Relaxed structures from a DFT study of Ni-Si divacancy in NiSi (Pnma)

They can include metastable forms and reference structures, such as a clean host or a free molecule. Learned potentials proposed many of the starting structures, and made any amorphous part.

A periodic cell (47 Ni and 47 Si atoms), relaxed in r2SCAN:
94
Lattice="0 0 -11.1402 0 10.0322 -5.5701 10.2218 0 5.5701" pbc="T T T"
Si 1.629 5.843 -13.474
Si 1.638 9.191 -13.469
Ni 0.091 4.21 -12.905
Ni 0.034 7.49 -12.881
Ni 2.597 7.511 -12.206
Si 4.189 5.838 -11.602
Si 4.185 9.197 -11.599
Si 0.85 0.851 -10.756
Si 0.813 4.118 -10.716
Si 0.916 7.493 -10.706
Si 6.027 7.529 -10.673
Ni 2.492 2.508 -10.097
Ni 2.498 5.812 -10.091
Ni 7.631 5.847 -10.095
Ni 2.502 9.199 -10.078
Ni 7.636 9.216 -10.098
Ni 5.111 2.502 -9.377
Ni 5.069 5.843 -9.416
Ni 5.055 9.202 -9.402
Ni 10.19 9.18 -9.4
Si 3.455 0.847 -8.821
Si 3.468 4.16 -8.824
Si 3.452 7.514 -8.823
Si 8.58 7.534 -8.844
Si 1.627 2.504 -7.89
Si 6.746 5.844 -7.903
Si 1.623 5.868 -7.893
Si 1.602 9.227 -7.863
Si 6.76 9.2 -7.904
Si 6.823 2.486 -7.814
Ni 0.039 0.819 -7.284
Ni 5.121 0.839 -7.299
Ni 0.035 4.191 -7.31
Ni 5.14 4.165 -7.304
Ni 5.149 7.525 -7.306
Ni 0.03 7.606 -7.294
Ni 2.575 0.832 -6.612
Ni 7.662 0.75 -6.635
Ni 2.585 4.191 -6.63
Ni 7.697 4.229 -6.633
Ni 2.601 7.523 -6.625
Ni 7.708 7.512 -6.639
Si 4.169 2.509 -6.03
Si 4.212 5.842 -6.034
Si 9.312 5.8 -6.046
Si 4.201 9.201 -6.034
Si 9.309 9.174 -6.043
Si 0.888 0.831 -5.071
Si 6.022 0.853 -5.105
Si 6.042 4.149 -5.115
Si 0.904 4.209 -5.127
Si 0.908 7.541 -5.121
Si 6.046 7.532 -5.102
Ni 2.49 2.509 -4.509
Ni 7.633 2.493 -4.518
Ni 7.632 5.839 -4.514
Ni 2.522 5.853 -4.524
Ni 2.511 9.212 -4.525
Ni 7.647 9.241 -4.504
Ni 10.186 9.143 -3.866
Ni 5.043 2.507 -3.83
Ni 10.212 2.474 -3.825
Ni 5.078 5.84 -3.841
Ni 10.176 5.873 -3.834
Ni 5.071 9.202 -3.844
Si 8.61 0.855 -3.281
Si 8.622 4.136 -3.311
Si 3.475 7.526 -3.262
Si 8.569 7.537 -3.254
Si 3.438 0.847 -3.226
Si 3.452 4.169 -3.231
Si 6.765 2.506 -2.355
Si 1.571 2.482 -2.282
Si 6.767 5.854 -2.322
Si 6.742 9.201 -2.339
Ni 5.152 0.843 -1.727
Ni 5.157 4.176 -1.732
Ni 5.145 7.519 -1.732
Ni 2.585 0.848 -1.051
Ni 7.715 0.837 -1.064
Ni 7.718 4.175 -1.075
Ni 7.704 7.55 -1.057
Ni 2.586 4.173 -1.045
Si 9.312 2.51 -0.466
Si 9.304 5.883 -0.493
Si 9.342 9.368 -0.526
Si 4.209 2.514 -0.438
Si 6.046 0.847 0.469
Si 6.059 4.157 0.469
Ni 7.659 2.468 1.082
Ni 10.179 2.552 1.725
Ni 10.176 5.873 1.698
Si 8.588 4.166 2.361
Si 8.772 0.839 2.486

A periodic cell (47 Ni and 47 Si atoms), relaxed in r2SCAN:
94
Lattice="0 0 -11.1402 0 10.0322 -5.5701 10.2218 0 5.5701" pbc="T T T"
Si 1.615 5.835 -13.455
Si 1.627 9.208 -13.476
Ni 0.034 7.528 -12.884
Ni 0.023 4.075 -12.848
Ni 2.593 7.521 -12.21
Si 4.206 5.871 -11.611
Si 4.182 9.199 -11.593
Si 0.926 0.836 -10.76
Si 0.899 4.185 -10.663
Si 0.924 7.513 -10.709
Si 6.035 7.526 -10.678
Ni 2.523 2.51 -10.095
Ni 7.636 5.834 -10.094
Ni 2.522 5.852 -10.086
Ni 2.514 9.197 -10.076
Ni 7.629 9.197 -10.08
Ni 5.08 2.504 -9.404
Ni 5.074 5.851 -9.411
Ni 5.064 9.175 -9.388
Ni 10.182 9.223 -9.441
Si 8.594 7.522 -8.851
Si 3.465 0.836 -8.808
Si 3.482 4.175 -8.822
Si 3.45 7.527 -8.798
Si 6.839 2.426 -7.938
Si 1.627 2.497 -7.906
Si 6.764 5.82 -7.907
Si 1.615 5.87 -7.885
Si 1.607 9.236 -7.859
Si 6.763 9.18 -7.886
Ni 0.035 0.836 -7.3
Ni 5.136 0.836 -7.28
Ni 5.17 4.14 -7.306
Ni 0.034 4.176 -7.313
Ni 5.157 7.51 -7.303
Ni 0.023 7.629 -7.278
Ni 7.717 7.486 -6.66
Ni 2.564 0.836 -6.598
Ni 2.594 4.183 -6.64
Ni 7.708 4.162 -6.622
Ni 2.594 7.518 -6.611
Ni 7.607 0.836 -6.544
Si 9.286 2.324 -6.124
Si 9.314 5.821 -6.06
Si 4.182 2.505 -6.023
Si 4.206 5.833 -6.041
Si 4.219 9.19 -6.028
Si 9.295 9.203 -6.007
Si 5.984 0.836 -5.052
Si 0.924 4.191 -5.139
Si 6.035 4.178 -5.109
Si 0.899 7.519 -5.093
Si 6.045 7.521 -5.115
Si 0.856 0.836 -5.03
Ni 7.579 9.172 -4.556
Ni 2.515 2.507 -4.506
Ni 7.629 2.508 -4.51
Ni 2.522 5.853 -4.516
Ni 7.636 5.87 -4.524
Ni 2.523 9.194 -4.524
Ni 10.183 2.482 -3.871
Ni 10.206 9.102 -3.87
Ni 5.064 2.53 -3.818
Ni 5.074 5.854 -3.841
Ni 10.178 5.894 -3.842
Ni 5.079 9.2 -3.834
Si 8.594 4.182 -3.281
Si 3.482 7.529 -3.252
Si 8.567 7.585 -3.253
Si 3.468 0.836 -3.239
Si 8.571 0.836 -3.237
Si 3.45 4.178 -3.228
Si 6.839 9.278 -2.368
Si 1.607 2.468 -2.289
Si 6.763 2.524 -2.316
Si 6.764 5.884 -2.337
Ni 5.162 0.836 -1.725
Ni 5.157 4.194 -1.733
Ni 5.17 7.564 -1.735
Ni 2.628 0.836 -1.057
Ni 7.717 4.218 -1.09
Ni 7.708 7.543 -1.052
Ni 7.708 0.836 -1.049
Ni 2.594 4.187 -1.041
Si 9.286 9.381 -0.553
Si 4.219 2.514 -0.458
Si 9.314 5.883 -0.49
Si 9.295 2.501 -0.437
Si 6.058 0.836 0.485
Si 6.045 4.183 0.455
Ni 7.579 2.532 1.014
Ni 10.206 2.602 1.7
Ni 10.178 5.81 1.728
Si 8.566 4.119 2.317

A periodic cell (47 Ni and 47 Si atoms), relaxed in r2SCAN:
94
Lattice="0 0 -11.1402 0 10.0322 -5.5701 10.2218 0 5.5701" pbc="T T T"
Si 1.635 5.788 -13.454
Si 1.635 9.186 -13.464
Ni 0.026 4.196 -12.86
Ni 0.037 7.508 -12.88
Ni 2.585 7.496 -12.198
Si 4.187 5.849 -11.595
Si 4.173 9.186 -11.594
Si 0.915 0.829 -10.841
Si 0.92 4.165 -10.718
Si 0.904 7.522 -10.683
Si 6.023 7.54 -10.663
Ni 2.511 2.497 -10.107
Ni 7.632 5.845 -10.093
Ni 2.509 5.887 -10.062
Ni 2.501 9.191 -10.074
Ni 7.628 9.214 -10.097
Ni 5.062 2.51 -9.411
Ni 5.07 5.855 -9.41
Ni 5.038 9.227 -9.398
Ni 10.193 9.23 -9.429
Si 8.597 7.54 -8.85
Si 3.458 0.823 -8.829
Si 3.454 4.188 -8.838
Si 3.449 7.552 -8.787
Si 1.639 2.501 -7.914
Si 6.74 2.504 -7.89
Si 6.763 5.847 -7.902
Si 1.623 5.882 -7.879
Si 6.748 9.202 -7.902
Si 1.582 9.308 -7.823
Ni 0.047 0.841 -7.287
Ni 5.135 0.824 -7.304
Ni 0.044 4.17 -7.293
Ni 5.137 4.187 -7.312
Ni 5.159 7.521 -7.304
Ni 0.033 7.606 -7.285
Ni 2.588 0.824 -6.633
Ni 7.668 0.83 -6.624
Ni 2.587 4.197 -6.649
Ni 7.692 4.183 -6.623
Ni 2.592 7.547 -6.612
Ni 7.714 7.527 -6.638
Si 9.37 2.383 -6.219
Si 4.18 2.512 -6.052
Si 9.306 5.833 -6.037
Si 4.195 5.856 -6.032
Si 4.22 9.175 -6.018
Si 9.319 9.197 -6.036
Si 5.999 0.846 -5.099
Si 0.939 0.873 -5.05
Si 0.954 4.16 -5.076
Si 6.025 4.163 -5.11
Si 0.904 7.526 -5.092
Si 6.049 7.516 -5.095
Ni 2.538 2.51 -4.56
Ni 7.667 2.492 -4.567
Ni 7.633 5.843 -4.514
Ni 2.52 5.862 -4.52
Ni 2.524 9.159 -4.494
Ni 7.648 9.234 -4.501
Ni 10.199 2.472 -3.882
Ni 5.051 2.51 -3.841
Ni 5.063 5.824 -3.838
Ni 10.182 5.855 -3.834
Ni 5.081 9.19 -3.833
Ni 10.188 9.203 -3.847
Si 8.613 4.147 -3.278
Si 8.585 7.534 -3.251
Si 8.591 0.847 -3.242
Si 3.365 0.898 -3.187
Si 3.383 4.121 -3.209
Si 3.472 7.503 -3.232
Si 6.758 2.51 -2.352
Si 6.752 5.842 -2.326
Si 6.764 9.198 -2.323
Ni 5.163 0.836 -1.732
Ni 5.148 4.177 -1.742
Ni 5.153 7.517 -1.725
Ni 7.712 0.841 -1.055
Ni 7.718 4.174 -1.067
Ni 2.712 0.779 -0.993
Ni 2.647 4.209 -1.021
Ni 7.703 7.516 -1.05
Si 4.18 2.514 -0.483
Si 9.324 5.866 -0.476
Si 9.305 9.308 -0.509
Si 9.315 2.504 -0.435
Si 6.029 0.842 0.466
Si 6.035 4.168 0.456
Ni 7.622 2.48 1.068
Ni 10.181 2.536 1.72
Ni 10.183 5.83 1.725
Si 8.587 4.154 2.332
Si 8.721 0.864 2.445

A periodic cell (47 Ni and 47 Si atoms), relaxed in r2SCAN:
94
Lattice="0 0 -11.1402 0 10.0322 -5.5701 10.2218 0 5.5701" pbc="T T T"
Si 1.632 5.831 -13.456
Si 1.624 9.205 -13.511
Ni 0.029 4.118 -12.87
Ni 0.042 7.499 -12.871
Ni 2.59 7.522 -12.203
Si 4.192 5.849 -11.611
Si 4.172 9.207 -11.604
Si 0.899 4.119 -10.666
Si 0.918 7.497 -10.692
Si 6.021 7.534 -10.679
Ni 2.526 2.562 -10.082
Ni 2.518 5.833 -10.085
Ni 7.626 5.859 -10.091
Ni 2.498 9.206 -10.07
Ni 7.621 9.199 -10.097
Ni 5.096 2.498 -9.4
Ni 5.072 5.856 -9.413
Ni 5.057 9.201 -9.405
Ni 10.136 9.216 -9.418
Si 3.42 0.836 -8.89
Si 3.48 4.174 -8.816
Si 3.444 7.534 -8.809
Si 8.605 7.539 -8.84
Si 1.624 2.498 -7.94
Si 6.776 2.484 -7.885
Si 6.752 5.848 -7.895
Si 1.632 5.873 -7.886
Si 6.758 9.198 -7.899
Si 1.561 9.275 -7.829
Ni 0.044 0.836 -7.309
Ni 5.128 0.836 -7.323
Ni 0.042 4.204 -7.301
Ni 5.151 4.17 -7.299
Ni 5.149 7.532 -7.304
Ni 0.029 7.585 -7.3
Ni 2.577 0.836 -6.632
Ni 7.77 0.836 -6.603
Ni 2.59 4.182 -6.633
Ni 7.708 4.17 -6.622
Ni 2.587 7.548 -6.624
Ni 7.712 7.515 -6.635
Si 9.316 9.183 -6.051
Si 9.347 2.423 -6.033
Si 4.172 2.496 -6.033
Si 9.317 5.82 -6.037
Si 4.192 5.855 -6.041
Si 4.196 9.217 -6.019
Si 0.9 0.836 -5.093
Si 6.015 0.836 -5.122
Si 0.918 4.206 -5.122
Si 6.021 4.169 -5.109
Si 6.037 7.54 -5.106
Si 0.899 7.585 -5.095
Ni 2.498 2.498 -4.499
Ni 7.621 2.504 -4.527
Ni 7.626 5.845 -4.521
Ni 2.518 5.871 -4.515
Ni 2.526 9.142 -4.512
Ni 7.657 9.227 -4.502
Ni 10.185 9.157 -3.87
Ni 5.057 2.502 -3.835
Ni 10.136 2.488 -3.849
Ni 5.072 5.848 -3.843
Ni 10.182 5.843 -3.842
Ni 5.096 9.206 -3.83
Si 8.591 0.836 -3.256
Si 8.605 4.165 -3.27
Si 8.577 7.528 -3.252
Si 3.45 0.836 -3.208
Si 3.444 4.17 -3.239
Si 3.48 7.529 -3.246
Si 1.562 2.429 -2.259
Si 6.758 2.506 -2.329
Si 6.752 5.855 -2.325
Si 6.776 9.219 -2.316
Ni 5.18 0.836 -1.731
Ni 5.149 4.171 -1.734
Ni 5.151 7.534 -1.729
Ni 2.612 0.835 -1.071
Ni 7.723 0.836 -1.055
Ni 2.588 4.155 -1.054
Ni 7.712 4.188 -1.065
Ni 7.708 7.534 -1.052
Si 9.316 2.521 -0.48
Si 9.317 5.884 -0.467
Si 9.348 9.28 -0.462
Si 4.195 2.486 -0.449
Si 6.051 0.836 0.468
Si 6.037 4.164 0.464
Ni 7.657 2.476 1.068
Ni 10.185 2.546 1.7
Ni 10.182 5.86 1.728
Si 8.577 4.176 2.318
Si 8.747 0.836 2.425

A periodic cell (47 Ni and 47 Si atoms), relaxed in r2SCAN:
94
Lattice="0 0 -11.1402 0 10.0322 -5.5701 10.2218 0 5.5701" pbc="T T T"
Si 1.611 9.199 -13.493
Si 1.605 5.831 -13.437
Ni 0.026 7.458 -12.873
Ni 2.585 7.536 -12.205
Si 4.22 5.87 -11.598
Si 4.184 9.204 -11.6
Si 0.764 0.966 -10.983
Si 0.766 4.049 -10.978
Si 0.907 7.493 -10.677
Si 6.047 7.517 -10.677
Ni 2.508 2.506 -10.123
Ni 2.507 5.827 -10.107
Ni 7.655 5.816 -10.073
Ni 2.503 9.199 -10.079
Ni 7.628 9.21 -10.099
Ni 10.182 9.265 -9.458
Ni 5.116 2.507 -9.378
Ni 5.08 5.842 -9.413
Ni 5.055 9.189 -9.403
Si 8.602 7.541 -8.861
Si 3.461 0.852 -8.837
Si 3.461 4.161 -8.837
Si 3.451 7.507 -8.827
Si 8.756 4.156 -8.622
Si 1.613 2.506 -7.946
Si 1.611 5.846 -7.923
Si 6.758 5.839 -7.907
Si 1.605 9.215 -7.866
Si 6.759 9.19 -7.906
Si 6.824 2.507 -7.813
Ni 0.032 0.845 -7.305
Ni 5.121 0.852 -7.295
Ni 0.032 4.168 -7.305
Ni 5.121 4.162 -7.295
Ni 5.152 7.505 -7.31
Ni 0.027 7.588 -7.303
Ni 9.615 2.509 -6.683
Ni 2.567 0.834 -6.63
Ni 7.654 0.776 -6.616
Ni 2.567 4.179 -6.63
Ni 7.654 4.239 -6.617
Ni 2.585 7.51 -6.635
Ni 7.714 7.517 -6.642
Si 9.308 5.73 -6.105
Si 9.317 9.171 -6.052
Si 4.14 2.507 -6.012
Si 4.183 5.841 -6.03
Si 4.221 9.175 -6.027
Si 0.895 0.834 -5.088
Si 6.005 0.851 -5.093
Si 0.895 4.179 -5.088
Si 6.005 4.162 -5.094
Si 6.047 7.528 -5.107
Si 0.907 7.553 -5.107
Ni 7.635 2.507 -4.556
Ni 2.471 2.506 -4.469
Ni 2.503 5.847 -4.508
Ni 7.629 5.835 -4.529
Ni 2.507 9.219 -4.536
Ni 7.655 9.229 -4.502
Ni 10.193 2.505 -3.924
Ni 10.182 5.782 -3.888
Ni 10.181 9.179 -3.861
Ni 5.02 2.507 -3.819
Ni 5.055 5.856 -3.833
Ni 5.081 9.203 -3.842
Si 8.59 0.873 -3.29
Si 8.591 4.14 -3.29
Si 3.452 7.539 -3.257
Si 8.601 7.504 -3.291
Si 3.425 0.845 -3.204
Si 3.425 4.168 -3.204
Si 6.766 2.507 -2.366
Si 6.759 5.856 -2.336
Si 6.759 9.207 -2.336
Si 1.502 2.506 -2.1
Ni 5.168 0.835 -1.725
Ni 5.167 4.179 -1.725
Ni 5.152 7.54 -1.74
Ni 7.717 0.832 -1.07
Ni 7.718 4.182 -1.07
Ni 7.714 7.528 -1.072
Ni 2.649 0.796 -1.042
Ni 2.648 4.217 -1.043
Si 9.317 5.874 -0.483
Si 9.307 9.314 -0.535
Si 4.228 2.507 -0.443
Si 9.301 2.506 -0.442
Si 6.07 0.852 0.479
Si 6.07 4.162 0.479
Ni 7.669 2.507 1.114
Ni 10.181 5.866 1.709
Ni 10.182 2.506 1.779
Si 8.755 0.858 2.519

A periodic cell (47 Ni and 47 Si atoms), relaxed in r2SCAN:
94
Lattice="0 0 -11.1402 0 10.0322 -5.5701 10.2218 0 5.5701" pbc="T T T"
Si 1.623 5.83 -13.48
Si 1.609 9.2 -13.495
Ni 0.063 4.181 -12.895
Ni 0.034 7.502 -12.889
Ni 2.588 7.512 -12.223
Si 4.198 5.842 -11.599
Si 4.185 9.198 -11.61
Si 0.792 0.919 -10.88
Si 0.83 4.131 -10.724
Si 0.919 7.484 -10.713
Si 6.008 7.536 -10.681
Ni 2.494 2.503 -10.11
Ni 2.511 5.82 -10.087
Ni 7.626 5.881 -10.102
Ni 2.509 9.194 -10.086
Ni 7.61 9.181 -10.067
Ni 10.17 9.237 -9.468
Ni 5.143 2.483 -9.352
Ni 5.08 5.833 -9.409
Ni 5.066 9.225 -9.417
Si 3.448 0.85 -8.829
Si 3.484 4.148 -8.824
Si 3.476 7.518 -8.818
Si 8.585 7.534 -8.825
Si 1.607 2.505 -7.918
Si 6.765 5.814 -7.878
Si 1.615 5.87 -7.891
Si 1.639 9.2 -7.885
Si 6.746 9.188 -7.886
Si 6.911 2.302 -7.694
Ni 0.028 0.836 -7.297
Ni 5.135 0.838 -7.302
Ni 0.021 4.191 -7.303
Ni 5.157 4.152 -7.298
Ni 5.163 7.505 -7.289
Ni 0.015 7.644 -7.293
Ni 2.573 0.832 -6.621
Ni 9.2 1.8 -6.582
Ni 7.721 4.138 -6.635
Ni 2.58 4.184 -6.637
Ni 2.602 7.509 -6.619
Ni 7.712 7.515 -6.62
Si 9.293 5.801 -6.055
Si 4.169 2.501 -6.029
Si 4.214 5.828 -6.031
Si 4.209 9.188 -6.027
Si 9.312 9.183 -6.042
Si 6.141 0.835 -5.212
Si 0.885 0.84 -5.068
Si 0.904 4.209 -5.128
Si 6.034 4.153 -5.118
Si 6.062 7.548 -5.073
Si 0.886 7.558 -5.132
Ni 2.49 2.508 -4.499
Ni 7.633 2.508 -4.545
Ni 2.519 5.85 -4.527
Ni 7.627 5.83 -4.514
Ni 2.479 9.229 -4.548
Ni 7.663 9.273 -4.47
Ni 5.06 2.475 -3.853
Ni 10.18 2.481 -3.875
Ni 10.197 9.132 -3.875
Ni 5.077 5.847 -3.837
Ni 10.176 5.86 -3.841
Ni 5.073 9.214 -3.832
Si 8.575 0.853 -3.288
Si 8.603 4.151 -3.295
Si 3.461 7.543 -3.279
Si 8.569 7.534 -3.267
Si 3.448 0.845 -3.234
Si 3.471 4.162 -3.233
Si 6.764 2.503 -2.358
Si 6.767 5.88 -2.309
Si 6.749 9.309 -2.29
Si 1.549 2.462 -2.232
Ni 5.157 0.844 -1.729
Ni 5.166 4.176 -1.718
Ni 5.136 7.52 -1.742
Ni 2.615 0.826 -1.059
Ni 7.714 0.832 -1.064
Ni 7.713 4.179 -1.075
Ni 7.693 7.631 -1.069
Ni 2.594 4.176 -1.045
Si 9.135 9.485 -0.605
Si 9.286 5.91 -0.506
Si 4.223 2.514 -0.424
Si 9.298 2.507 -0.448
Si 6.037 0.841 0.456
Si 6.085 4.141 0.501
Ni 7.665 2.422 1.125
Ni 10.177 2.57 1.746
Ni 10.171 5.867 1.697
Si 8.562 4.178 2.337
Si 8.813 0.813 2.527

A periodic cell (47 Ni and 47 Si atoms), relaxed in r2SCAN:
94
Lattice="0 0 -11.1402 0 10.0322 -5.5701 10.2218 0 5.5701" pbc="T T T"
Si 1.651 5.816 -13.455
Si 1.63 9.195 -13.478
Ni 0.028 4.257 -12.857
Ni 0.034 7.532 -12.864
Ni 2.589 7.521 -12.196
Si 4.19 5.868 -11.614
Si 4.206 9.203 -11.606
Si 0.926 0.844 -10.756
Si 0.94 4.181 -10.708
Si 0.913 7.545 -10.664
Si 6.029 7.527 -10.67
Ni 2.514 2.501 -10.113
Ni 7.632 5.82 -10.095
Ni 2.517 5.883 -10.065
Ni 2.53 9.195 -10.095
Ni 7.619 9.199 -10.073
Ni 5.067 2.509 -9.416
Ni 5.069 5.846 -9.417
Ni 5.061 9.221 -9.402
Ni 10.177 9.227 -9.447
Si 3.472 0.824 -8.829
Si 3.468 4.179 -8.83
Si 3.485 7.529 -8.814
Si 8.588 7.518 -8.836
Si 1.647 2.493 -7.907
Si 6.823 2.464 -7.93
Si 6.759 5.838 -7.923
Si 1.638 5.851 -7.883
Si 1.685 9.2 -7.907
Si 6.752 9.192 -7.883
Ni 0.04 0.845 -7.3
Ni 5.172 0.83 -7.314
Ni 0.043 4.146 -7.279
Ni 5.162 4.157 -7.317
Ni 0.047 7.524 -7.3
Ni 5.155 7.523 -7.298
Ni 2.596 0.814 -6.64
Ni 7.715 0.846 -6.59
Ni 2.591 4.18 -6.64
Ni 7.683 4.211 -6.62
Ni 2.599 7.535 -6.619
Ni 7.705 7.498 -6.65
Si 4.201 2.498 -6.057
Si 9.292 2.612 -6.029
Si 4.196 5.839 -6.043
Si 9.306 5.868 -6.022
Si 4.214 9.194 -6.018
Si 9.297 9.217 -5.995
Si 6.025 0.847 -5.103
Si 0.937 0.864 -5.08
Si 6.017 4.18 -5.111
Si 0.905 7.517 -5.103
Si 6.031 7.507 -5.1
Si 0.96 4.128 -5.045
Ni 2.557 2.49 -4.57
Ni 7.625 2.517 -4.506
Ni 2.52 5.867 -4.522
Ni 7.629 5.874 -4.513
Ni 2.514 9.164 -4.51
Ni 7.577 9.157 -4.548
Ni 10.184 2.487 -3.862
Ni 5.064 2.517 -3.839
Ni 5.048 5.824 -3.84
Ni 10.187 5.854 -3.837
Ni 5.082 9.197 -3.832
Ni 10.207 9.226 -3.818
Si 8.592 7.577 -3.258
Si 8.566 0.844 -3.227
Si 3.407 0.894 -3.212
Si 3.369 4.112 -3.213
Si 8.596 4.183 -3.248
Si 3.479 7.516 -3.233
Si 6.838 9.247 -2.353
Si 6.748 2.519 -2.312
Si 6.742 5.857 -2.342
Ni 5.159 0.832 -1.734
Ni 5.138 4.182 -1.745
Ni 5.171 7.55 -1.733
Ni 7.711 4.206 -1.075
Ni 7.702 7.497 -1.052
Ni 2.648 0.769 -1.032
Ni 7.708 0.838 -1.038
Ni 2.649 4.222 -1.023
Si 4.168 2.5 -0.498
Si 9.331 5.832 -0.459
Si 9.259 9.175 -0.484
Si 9.294 2.491 -0.395
Si 6.02 4.176 0.441
Si 6.048 0.842 0.48
Ni 7.558 2.546 1.021
Ni 10.202 2.481 1.738
Ni 10.186 5.83 1.73
Si 8.602 4.108 2.314
Si 10.016 0.947 3.57
